Relaxed structures: MgSbSe2Br

In MgSbSe2Br, every Se atom was replaced by S or Te. Each began in the structure of MgSbSe2Br, and the atoms and the lattice relaxed within its symmetry.

MgSbSe2Br (C2/m), relaxed in LDA (CP2K):
{"group": "C2/m", "cell": {"a": 12.884, "b": 3.962, "c": 9.762, "beta": 90.4}, "sites": [["Br", "4i", 0.1317, 0.5, 0.5721], ["Mg", "2a", 0, 0, 0], ["Mg", "2c", 0, 0, 0.5], ["Sb", "4i", 0.2171, 0.5, 0.1958], ["Se", "4i", 0.0778, 0, 0.2478], ["Se", "4i", 0.1401, 0.5, 0.9448]]}

MgSbS2Br (C2/m), relaxed in PBEsol (VASP):
{"group": "C2/m", "cell": {"a": 12.502, "b": 3.83, "c": 9.476, "beta": 91.31}, "sites": [["Br", "4i", 0.1345, 0.5, 0.4311], ["Mg", "2a", 0, 0, 0], ["Mg", "2c", 0, 0, 0.5], ["S", "4i", 0.0752, 0, 0.7563], ["S", "4i", 0.1408, 0.5, 0.0515], ["Sb", "4i", 0.2121, 0.5, 0.8071]]}

MgSbS2Br (C2/m), relaxed in r2SCAN (our DFT code):
{"group": "C2/m", "cell": {"a": 12.761, "b": 3.843, "c": 9.727, "beta": 91.46}, "sites": [["Br", "4i", 0.1311, 0.5, 0.4338], ["Mg", "2a", 0, 0, 0], ["Mg", "2c", 0, 0, 0.5], ["S", "4i", 0.0732, 0, 0.758], ["S", "4i", 0.1385, 0.5, 0.048], ["Sb", "4i", 0.2045, 0.5, 0.8115]]}

MgSbS2Br (C2/m), relaxed in LDA (CP2K):
{"group": "C2/m", "cell": {"a": 12.407, "b": 3.844, "c": 9.356, "beta": 91.58}, "sites": [["Br", "4i", 0.1371, 0.5, 0.4317], ["Mg", "2a", 0, 0, 0], ["Mg", "2c", 0, 0, 0.5], ["S", "4i", 0.0757, 0, 0.7553], ["S", "4i", 0.1411, 0.5, 0.0515], ["Sb", "4i", 0.2138, 0.5, 0.8039]]}

MgSbTe2Br (C2/m), relaxed in LDA (CP2K):
{"group": "C2/m", "cell": {"a": 14.01, "b": 4.166, "c": 10.368, "beta": 94.66}, "sites": [["Br", "4i", 0.1129, 0.5, 0.5921], ["Mg", "2a", 0, 0, 0], ["Mg", "2c", 0, 0, 0.5], ["Sb", "4i", 0.2249, 0.5, 0.195], ["Te", "4i", 0.0896, 0, 0.256], ["Te", "4i", 0.1379, 0.5, 0.9389]]}

MgSbTe2Br (C2/m), held on the lattice of MgSbSe2Br, relaxed in HSE06 (our DFT code):
{"group": "C2/m", "cell": {"a": 13.318, "b": 3.934, "c": 10.255, "beta": 90.09}, "sites": [["Br", "4i", 0.1286, 0.5, 0.5667], ["Mg", "2a", 0, 0, 0], ["Mg", "2c", 0, 0, 0.5], ["Sb", "4i", 0.2173, 0.5, 0.2034], ["Te", "4i", 0.0681, 0, 0.2519], ["Te", "4i", 0.1427, 0.5, 0.9457]]}

MgSbTe2Br (C2/m), held on the lattice of MgSbSe2Br, relaxed in PBEsol (VASP):
{"group": "C2/m", "cell": {"a": 12.981, "b": 3.942, "c": 9.92, "beta": 90.89}, "sites": [["Br", "4i", 0.1342, 0.5, 0.5678], ["Mg", "2a", 0, 0, 0], ["Mg", "2c", 0, 0, 0.5], ["Sb", "4i", 0.2271, 0.5, 0.2121], ["Te", "4i", 0.0717, 0, 0.2539], ["Te", "4i", 0.1424, 0.5, 0.9433]]}

MgSbTe2Br (C2/m), held on the lattice of MgSbSe2Br, relaxed in r2SCAN (our DFT code):
{"group": "C2/m", "cell": {"a": 13.26, "b": 3.954, "c": 10.177, "beta": 90.22}, "sites": [["Br", "4i", 0.1303, 0.5, 0.5658], ["Mg", "2a", 0, 0, 0], ["Mg", "2c", 0, 0, 0.5], ["Sb", "4i", 0.2192, 0.5, 0.205], ["Te", "4i", 0.0685, 0, 0.2525], ["Te", "4i", 0.1419, 0.5, 0.9435]]}

MgSbTe2Br (C2/m), held on the lattice of MgSbSe2Br, relaxed in LDA (CP2K):
{"group": "C2/m", "cell": {"a": 12.884, "b": 3.962, "c": 9.761, "beta": 90.39}, "sites": [["Br", "4i", 0.1373, 0.5, 0.5658], ["Mg", "2a", 0, 0, 0], ["Mg", "2c", 0, 0, 0.5], ["Sb", "4i", 0.2276, 0.5, 0.2155], ["Te", "4i", 0.0731, 0, 0.2539], ["Te", "4i", 0.1425, 0.5, 0.9423]]}
